Relaxed structures: Pb(111) on Mo2C(101) (ζ-Fe2N structure)

The metal film is strained to fit the substrate, and the learned potential PET-MAD placed it. DFT then relaxed the substrate's upper half and the film's two nearest planes, with the rest of the film rigid.

The strained film alone (48 Pb atoms), relaxed in r2SCAN+rVV10:
48
Lattice="-7.0197 0 0 0 -18.1198 0 0 0 31.331" pbc="T T F"
Pb -1.035 -5.797 16.832
Pb -6.301 -2.772 16.848
Pb -2.805 -2.77 16.837
Pb -4.604 -17.869 16.935
Pb -1.055 -17.901 16.944
Pb -4.588 -5.778 16.866
Pb -6.391 -8.765 16.999
Pb -2.894 -8.791 16.952
Pb -6.33 -14.829 17.064
Pb -2.855 -14.842 17.058
Pb -4.678 -11.781 17.093
Pb -1.117 -11.84 17.095
Pb -2.821 -4.756 19.546
Pb -6.341 -4.741 19.601
Pb -4.549 -1.805 19.604
Pb -1.083 -1.806 19.599
Pb -6.261 -16.941 19.704
Pb -2.746 -16.948 19.694
Pb -4.588 -7.722 19.662
Pb -1.134 -7.721 19.66
Pb -4.52 -13.878 19.767
Pb -1.046 -13.891 19.754
Pb -6.387 -10.764 19.755
Pb -2.854 -10.798 19.762
Pb -6.893 -15.479 22.731
Pb -3.383 -15.479 22.731
Pb -5.723 -12.459 22.731
Pb -2.213 -12.459 22.731
Pb -4.553 -9.439 22.731
Pb -1.043 -9.439 22.731
Pb -6.893 -6.419 22.731
Pb -3.383 -6.419 22.731
Pb -5.723 -3.399 22.731
Pb -2.213 -3.399 22.731
Pb -4.553 -0.379 22.731
Pb -1.043 -0.379 22.731
Pb -4.943 -16.485 25.591
Pb -1.433 -16.485 25.591
Pb -3.773 -13.465 25.591
Pb -0.263 -13.465 25.591
Pb -6.113 -10.445 25.591
Pb -2.603 -10.445 25.591
Pb -4.943 -7.425 25.591
Pb -1.433 -7.425 25.591
Pb -3.773 -4.405 25.591
Pb -0.263 -4.405 25.591
Pb -6.113 -1.385 25.591
Pb -2.603 -1.385 25.591

The substrate's slab alone (36 C and 72 Mo atoms), relaxed in r2SCAN+rVV10:
108
Lattice="-7.0197 0 0 0 -18.1198 0 0 0 31.331" pbc="T T F"
C -4.729 -15.847 5.515
Mo -6.095 -14.342 5.5
C -4.725 -12.821 5.513
C -4.729 -9.807 5.515
Mo -6.095 -8.302 5.5
C -4.725 -6.781 5.513
C -4.729 -3.767 5.515
Mo -6.095 -2.262 5.5
C -4.725 -0.741 5.513
Mo -6.236 -17.361 5.655
C -1.283 -17.418 5.688
C -1.283 -11.378 5.688
Mo -6.236 -11.321 5.655
Mo -6.236 -5.281 5.655
C -1.283 -5.338 5.688
Mo -3.352 -17.363 6.053
Mo -3.352 -11.323 6.053
Mo -3.352 -5.283 6.053
Mo -3.399 -14.344 6.266
Mo -3.399 -8.304 6.266
Mo -3.399 -2.264 6.266
Mo -1.224 -15.809 7.119
Mo -1.224 -9.769 7.119
Mo -1.224 -3.729 7.119
Mo -1.192 -12.78 7.238
Mo -1.192 -6.74 7.238
Mo -1.192 -0.7 7.238
C -6.771 -14.335 7.381
C -6.771 -8.296 7.381
C -6.771 -2.256 7.381
Mo -5.309 -15.877 7.677
Mo -5.303 -12.81 7.677
Mo -5.309 -9.838 7.677
Mo -5.303 -6.77 7.677
Mo -5.309 -3.798 7.677
Mo -5.303 -0.73 7.677
Mo -3.076 -17.404 8.804
Mo -3.107 -14.306 8.815
Mo -3.076 -11.364 8.804
Mo -3.107 -8.267 8.815
Mo -3.076 -5.324 8.804
Mo -3.107 -2.227 8.815
C -5.149 -17.381 9.147
C -1.639 -15.839 9.147
C -5.149 -11.341 9.147
C -1.639 -9.799 9.147
C -5.149 -5.301 9.147
C -1.639 -3.759 9.147
Mo -0.207 -17.384 9.407
Mo -0.174 -14.364 9.443
Mo -0.207 -11.344 9.407
Mo -0.174 -8.324 9.443
Mo -0.207 -5.304 9.407
Mo -0.174 -2.284 9.443
Mo -5.027 -15.825 10.595
Mo -4.973 -12.791 10.619
Mo -5.027 -9.785 10.595
Mo -4.973 -6.752 10.619
Mo -5.027 -3.745 10.595
Mo -4.973 -0.712 10.619
C -3.574 -14.344 10.935
C -0.041 -12.838 10.872
C -3.574 -8.305 10.935
C -0.041 -6.798 10.872
C -3.574 -2.264 10.935
C -0.041 -0.758 10.872
Mo -2.114 -12.826 11.14
Mo -2.114 -6.786 11.14
Mo -2.114 -0.746 11.14
Mo -2.143 -15.867 11.162
Mo -2.143 -9.827 11.162
Mo -2.143 -3.787 11.162
Mo -6.924 -17.426 12.394
Mo -6.958 -14.322 12.399
Mo -6.924 -11.386 12.394
Mo -6.958 -8.282 12.399
Mo -6.924 -5.346 12.394
Mo -6.958 -2.242 12.399
C -1.978 -17.405 12.645
C -5.508 -15.855 12.64
C -1.978 -11.365 12.645
C -5.508 -9.815 12.64
C -1.978 -5.325 12.645
C -5.508 -3.775 12.64
Mo -4.038 -17.382 12.88
Mo -4.038 -11.342 12.88
Mo -4.038 -5.302 12.88
Mo -4.011 -14.405 12.98
Mo -4.011 -8.365 12.98
Mo -4.011 -2.325 12.98
Mo -1.744 -15.674 13.833
Mo -1.744 -9.634 13.833
Mo -1.744 -3.594 13.833
Mo -1.925 -12.921 14.031
Mo -1.925 -6.881 14.031
Mo -1.925 -0.841 14.031
Mo -5.931 -12.787 14.386
C -3.908 -12.794 14.413
C -3.908 -6.754 14.413
Mo -5.931 -6.747 14.386
Mo -5.931 -0.708 14.386
C -3.908 -0.714 14.413
Mo -6.165 -15.857 14.517
Mo -6.165 -9.817 14.517
Mo -6.165 -3.777 14.517
C -0.406 -14.242 14.705
C -0.406 -8.202 14.705
C -0.406 -2.162 14.705

The strained film alone (48 Pb atoms), relaxed in r2SCAN+rVV10:
48
Lattice="-7.0197 0 0 0 -18.1198 0 0 0 31.331" pbc="T T F"
Pb -6.825 -15.787 16.853
Pb -3.315 -15.787 16.853
Pb -5.655 -12.767 16.853
Pb -2.145 -12.767 16.853
Pb -4.485 -9.747 16.853
Pb -0.975 -9.747 16.853
Pb -6.825 -6.727 16.853
Pb -3.315 -6.727 16.853
Pb -5.655 -3.707 16.853
Pb -2.145 -3.707 16.853
Pb -4.485 -0.687 16.853
Pb -0.975 -0.687 16.853
Pb -5.086 -16.901 19.553
Pb -1.576 -16.901 19.553
Pb -3.916 -13.881 19.553
Pb -0.406 -13.881 19.553
Pb -6.256 -10.861 19.553
Pb -2.746 -10.861 19.553
Pb -5.086 -7.841 19.553
Pb -1.576 -7.841 19.553
Pb -3.916 -4.821 19.553
Pb -0.406 -4.821 19.553
Pb -6.256 -1.801 19.553
Pb -2.746 -1.801 19.553
Pb -3.538 -17.767 22.539
Pb -0.028 -17.767 22.539
Pb -5.878 -14.747 22.539
Pb -2.368 -14.747 22.539
Pb -4.708 -11.727 22.539
Pb -1.198 -11.727 22.539
Pb -3.538 -8.707 22.539
Pb -0.028 -8.707 22.539
Pb -5.878 -5.687 22.539
Pb -2.368 -5.687 22.539
Pb -4.708 -2.667 22.539
Pb -1.198 -2.667 22.539
Pb -3.928 -15.754 25.399
Pb -0.418 -15.754 25.399
Pb -6.268 -12.734 25.399
Pb -2.758 -12.734 25.399
Pb -5.098 -9.714 25.399
Pb -1.588 -9.714 25.399
Pb -3.928 -6.694 25.399
Pb -0.418 -6.694 25.399
Pb -6.268 -3.674 25.399
Pb -2.758 -3.674 25.399
Pb -5.098 -0.654 25.399
Pb -1.588 -0.654 25.399
